Relaxed surfaces of YCoC (P42/mmc)

Miller indices refer to the conventional cell with roughly a = 3.6 Å, c = 6.8 Å. A slab's termination, or an adsorbate's site, needn't be the most stable one. Unless it was free, the lattice is the bulk crystal's, which may come from another functional.

A (101) slab (16 C, 16 Co and 16 Y atoms, net moment 1 μB), relaxed in PBEsol:
48
Lattice="3.5817 0 0 0 15.4376 0 0 0 27.991" pbc="T T F"
Co 1.791 15.245 8.239
Y 0 12.315 8.51
Y 0 4.478 8.643
C 0 2.116 9.17
Co 1.791 2.094 9.232
C 1.791 5.957 9.236
C 1.791 13.81 9.214
C 0 10.037 9.271
Co 1.791 10.19 9.404
Y 0 7.615 9.912
Y 0 15.303 10.207
Co 1.791 12.754 10.672
Co 1.791 5.264 10.904
Y 0 2.905 11.611
Y 0 10.551 11.687
Co 1.791 8.133 12.311
C 0 8.163 12.328
C 1.791 12.133 12.359
C 0 0.63 12.519
C 1.791 4.386 12.464
Co 1.791 0.699 12.552
Y 0 13.658 13.115
Y 0 5.898 13.258
Co 1.791 3.393 13.954
Co 1.791 11.453 14.037
Y 0 8.948 14.733
Y 0 1.188 14.876
Co 1.791 14.147 15.439
C 1.791 10.46 15.527
C 0 14.217 15.472
C 1.791 2.713 15.632
C 0 6.683 15.663
Co 1.791 6.713 15.68
Y 0 4.295 16.304
Y 0 11.942 16.38
Co 1.791 9.583 17.087
Co 1.791 2.092 17.319
Y 0 14.981 17.784
Y 0 7.232 18.079
Co 1.791 4.657 18.587
C 0 4.809 18.72
C 1.791 1.037 18.777
C 1.791 8.89 18.755
C 0 12.73 18.821
Co 1.791 12.752 18.759
Y 0 10.369 19.348
Y 0 2.531 19.481
Co 1.791 15.039 19.752

A (101) slab (8 C, 8 Co and 8 Y atoms, net moment 0.7 μB), relaxed in PBEsol with the first 10 atoms held:
24
Lattice="3.5817 0 0 0 7.7188 0 0 0 27.1978" pbc="T T F"
Y 0 2.881 11.616
C 0 0.535 12.409
Co 1.791 0.535 12.409
C 1.791 4.395 12.409
Y 0 5.909 13.202
Co 1.791 3.564 13.995
Y 0 1.219 14.789
C 1.791 2.733 15.582
C 0 6.592 15.582
Co 1.791 6.592 15.582
Co 1.791 7.462 8.166
Y 0 4.475 8.56
C 0 2.115 9.131
Co 1.791 2.109 9.194
C 1.791 6.028 9.169
Y 0 7.546 10.123
Co 1.791 5.124 10.744
Y 0 4.255 16.318
Co 1.791 1.916 17.156
Y 0 7.243 18.012
Co 1.791 4.818 18.571
C 0 4.886 18.698
C 1.791 1.139 18.782
Y 0 2.597 19.376

A (102) slab (20 C, 20 Co and 20 Y atoms, net moment 0.8 μB), relaxed in PBEsol:
60
Lattice="7.1634 0 0 0 9.9028 0 0 0 27.6651" pbc="T T F"
C 1.791 0.015 7.978
Y 0.059 1.35 8.787
Y 3.522 1.35 8.787
Y 0.018 6.184 8.896
Y 3.564 6.184 8.896
C 0.003 3.787 8.955
C 3.579 3.787 8.955
Co 5.373 3.842 9.116
Co 1.791 3.854 9.137
Co 1.791 8.763 9.183
Co 5.373 8.97 9.539
C 5.373 7.283 10.021
C 1.791 7.24 10.156
Co 5.373 0.92 11.04
Co 1.791 0.923 11.167
C 3.584 1.003 11.234
C 7.161 1.003 11.234
Co 1.791 5.793 11.195
Co 5.373 5.906 11.195
Y 3.588 3.493 11.41
Y 7.157 3.493 11.41
Y 0.024 8.419 11.418
Y 3.558 8.419 11.418
C 1.791 4.696 12.626
C 5.373 4.754 12.581
Y 0.004 0.958 13.788
Y 3.578 0.958 13.788
Co 5.373 3.445 13.806
C 0 8.377 13.833
Co 1.791 8.38 13.841
C 3.582 8.377 13.833
Co 5.373 8.374 13.824
Co 1.791 3.407 13.859
Y 3.586 5.893 13.877
Y 7.159 5.893 13.877
C 5.373 2.156 15.039
C 1.791 2.097 15.084
Y 3.605 8.335 16.247
Y 7.14 8.335 16.247
Y 0.006 3.359 16.255
Y 3.576 3.359 16.255
C 0.002 5.848 16.431
C 3.579 5.848 16.431
Co 1.791 0.945 16.47
Co 5.373 1.058 16.47
Co 5.373 5.928 16.498
Co 1.791 5.931 16.625
C 5.373 9.514 17.509
C 1.791 9.471 17.644
Co 1.791 7.784 18.126
Co 1.791 3.01 18.55
Co 5.373 2.997 18.528
Co 5.373 7.991 18.482
C 3.585 3.064 18.71
C 7.16 3.064 18.71
Y 3.599 0.667 18.769
Y 7.146 0.667 18.769
Y 3.641 5.501 18.878
Y 7.104 5.501 18.878
C 5.373 6.836 19.687

A (001) slab (8 C, 8 Co and 8 Y atoms, net moment 1 μB), relaxed in PBEsol:
24
Lattice="3.5817 0 0 0 7.1634 0 0 0 28.975" pbc="T T F"
C 0 1.791 7.866
Co 1.791 1.791 8.087
Y 0 0.007 9.42
Y 0 3.575 9.42
Co 1.791 1.791 10.888
Co 1.791 5.373 11.024
C 1.791 3.583 11.061
C 1.791 7.162 11.061
Y 0 0.014 12.79
Y 0 3.567 12.79
C 0 1.791 14.506
Co 1.791 1.791 14.51
C 0 5.373 14.469
Co 1.791 5.373 14.465
Y 0 3.596 16.185
Y 0 7.149 16.185
C 1.791 0.001 17.914
C 1.791 3.58 17.914
Co 1.791 1.791 17.951
Co 1.791 5.373 18.087
Y 0 3.588 19.555
Y 0 7.157 19.555
Co 1.791 5.373 20.888
C 0 5.373 21.109

A (103) slab (24 C, 24 Co and 24 Y atoms, net moment 2.6 μB), relaxed in PBEsol:
72
Lattice="7.1634 0 0 0 12.7361 0 0 0 26.8372" pbc="T T F"
Y 3.501 2.747 8.143
Co 1.784 12.088 8.118
Y 0.145 2.442 8.22
Co 1.186 4.887 8.529
Co 5.865 4.964 8.61
C 1.984 0.934 8.788
Y 0.111 7.645 9.104
Y 3.569 7.586 9.1
C 5.454 3.428 9.341
Co 1.852 10.073 9.399
C 3.655 9.948 9.513
C 0.046 9.992 9.529
C 1.864 3.684 9.572
C 5.434 6.216 9.665
Co 5.434 9.842 9.776
Y 3.649 12.329 10.111
Y 0.09 12.341 10.158
Co 1.916 2.003 10.328
Co 5.367 2.009 10.388
Y 0.051 4.556 11.049
Y 3.703 4.587 10.977
Co 5.419 6.994 11.267
Co 1.828 7.009 11.434
C 5.422 0.606 11.484
C 1.859 0.67 11.547
C 0.062 7.031 11.509
C 3.597 7.044 11.497
Y 0.085 9.433 11.997
Y 3.61 9.442 11.978
Co 5.462 11.843 12.461
Co 1.832 11.918 12.507
Y 0.04 1.569 12.948
Y 3.661 1.57 12.931
Co 1.853 3.996 13.422
C 3.643 4.001 13.378
Co 5.434 3.995 13.415
C 5.43 10.325 13.408
C 1.849 10.402 13.43
C 0.062 3.99 13.459
Y 0.079 6.42 13.907
Y 3.621 6.421 13.889
Co 5.414 8.809 14.33
Co 1.88 8.883 14.376
Y 3.667 11.293 14.84
Y 0.028 11.284 14.859
C 0.015 0.947 15.341
C 3.644 0.959 15.328
C 5.441 7.321 15.29
Co 5.41 0.982 15.404
C 1.84 7.384 15.353
Co 1.837 0.996 15.57
Y 3.633 3.434 15.788
Y 0.121 3.404 15.86
Co 1.785 5.981 16.449
Co 5.498 5.988 16.509
Y 0.067 8.397 16.727
Y 3.671 8.386 16.679
Co 1.853 10.885 17.061
C 1.853 1.775 17.172
C 5.445 4.307 17.265
C 3.627 10.735 17.308
C 0.073 10.779 17.325
Co 5.434 10.654 17.438
C 1.873 4.562 17.496
Y 3.693 0.346 17.733
Y 7.15 0.405 17.737
C 5.566 7.057 18.05
Co 2.283 3.027 18.227
Co 4.768 3.103 18.308
Y 3.727 5.549 18.618
Y 7.083 5.243 18.694
Co 5.365 8.639 18.719

A (113) slab (28 C, 28 Co and 28 Y atoms, net moment 1.2 μB), relaxed in PBEsol with the first 32 atoms held:
84
Lattice="5.0653 0 0 0 20.443 0 0 0 27.1591" pbc="T T F"
Y 2.533 9.887 11.462
Y 0 20.108 11.462
C 3.799 1.75 11.885
Co 2.533 6.861 11.885
C 1.266 11.971 11.885
Co 0 17.082 11.885
Y 2.533 3.835 12.309
Y 0 14.056 12.309
Co 2.533 0.809 12.732
C 3.799 5.919 12.732
Co 0 11.03 12.732
C 1.266 16.141 12.732
Y 0 8.004 13.156
Y 2.533 18.226 13.156
Co 0 4.978 13.58
C 3.799 10.089 13.58
Co 2.533 15.2 13.58
C 1.266 20.31 13.58
Y 0 1.952 14.003
Y 2.533 12.174 14.003
C 1.266 4.037 14.427
Co 2.533 9.148 14.427
C 3.799 14.258 14.427
Co 0 19.369 14.427
Y 2.533 6.122 14.85
Y 0 16.343 14.85
Co 2.533 3.096 15.274
C 1.266 8.206 15.274
Co 0 13.317 15.274
C 3.799 18.428 15.274
Y 2.533 0.07 15.697
Y 0 10.291 15.697
Y 2.747 13.654 8.147
Y 5.054 3.734 8.168
Co 4.62 7.266 8.356
C 3.739 5.723 8.52
C 4.211 9.03 8.601
C 1.431 15.485 8.644
Y 2.127 7.64 8.813
Co 4.91 20.434 8.804
Co 3.154 10.388 8.951
Y 0.231 17.544 8.982
C 1.399 19.694 9.139
C 4.825 1.612 9.345
Co 2.529 4.652 9.293
Co 0.097 14.571 9.304
Y 0.165 11.637 9.734
Y 2.401 1.488 9.783
Co 2.887 19.01 9.807
C 1.274 3.739 10.18
Co 5.022 8.797 10.236
C 3.88 13.692 10.168
Y 5.015 5.767 10.692
Y 2.628 15.839 10.675
Co 4.999 2.636 10.821
Co 2.579 12.714 10.889
C 3.876 17.987 10.906
C 1.251 7.844 11.076
C 3.795 2.175 16.152
C 1.28 12.367 16.164
Co 0.019 7.374 16.317
Co 2.521 17.64 16.276
Y 5.041 4.298 16.455
Y 2.528 14.449 16.513
C 3.746 6.368 17.016
Co 2.592 11.411 16.969
C 1.287 16.581 17
Co 0.009 1.416 17.208
Y 2.428 8.455 17.423
Y 4.991 18.635 17.493
C 1.24 0.293 17.844
Co 0.046 15.588 17.784
Co 2.441 5.464 17.868
C 3.785 10.488 17.919
Co 4.832 9.082 18.04
Y 5.009 12.57 18.181
Co 2.401 19.444 18.222
Y 2.602 2.324 18.272
C 3.856 14.617 18.504
C 1.243 4.445 18.68
Co 0.201 3.069 18.817
Y 4.863 6.298 19.074
Y 2.523 16.489 19.086
C 3.316 18.615 19.327

A (001) slab (12 C, 12 Co and 12 Y atoms, net moment 0.1 μB), relaxed in PBEsol with the first 18 atoms held:
36
Lattice="3.5817 0 0 0 10.745 0 0 0 30.6844" pbc="T T F"
C 1.791 0 12.778
Co 1.791 1.791 12.778
C 1.791 3.582 12.778
Co 1.791 5.373 12.778
C 1.791 7.163 12.778
Co 1.791 8.954 12.778
Y 0 0 14.487
Y 0 3.582 14.487
Y 0 7.163 14.487
C 0 1.791 16.197
Co 1.791 1.791 16.197
C 0 5.373 16.197
Co 1.791 5.373 16.197
C 0 8.954 16.197
Co 1.791 8.954 16.197
Y 0 0 17.906
Y 0 3.582 17.906
Y 0 7.163 17.906
Y 0 0 7.758
Co 1.791 1.436 9.385
C 0 1.7 9.354
C 0 9.045 9.354
Co 1.791 9.309 9.385
Y 0 3.407 11.123
Y 0 7.339 11.123
Y 0 0 11.151
Co 1.791 1.762 19.462
Co 1.791 8.983 19.462
C 1.791 0 19.611
C 1.791 3.583 19.615
C 1.791 7.162 19.615
Co 1.791 5.373 19.857
Y 0 3.347 21.215
Y 0 7.398 21.215
Co 1.791 5.373 22.298
C 0 5.373 22.506
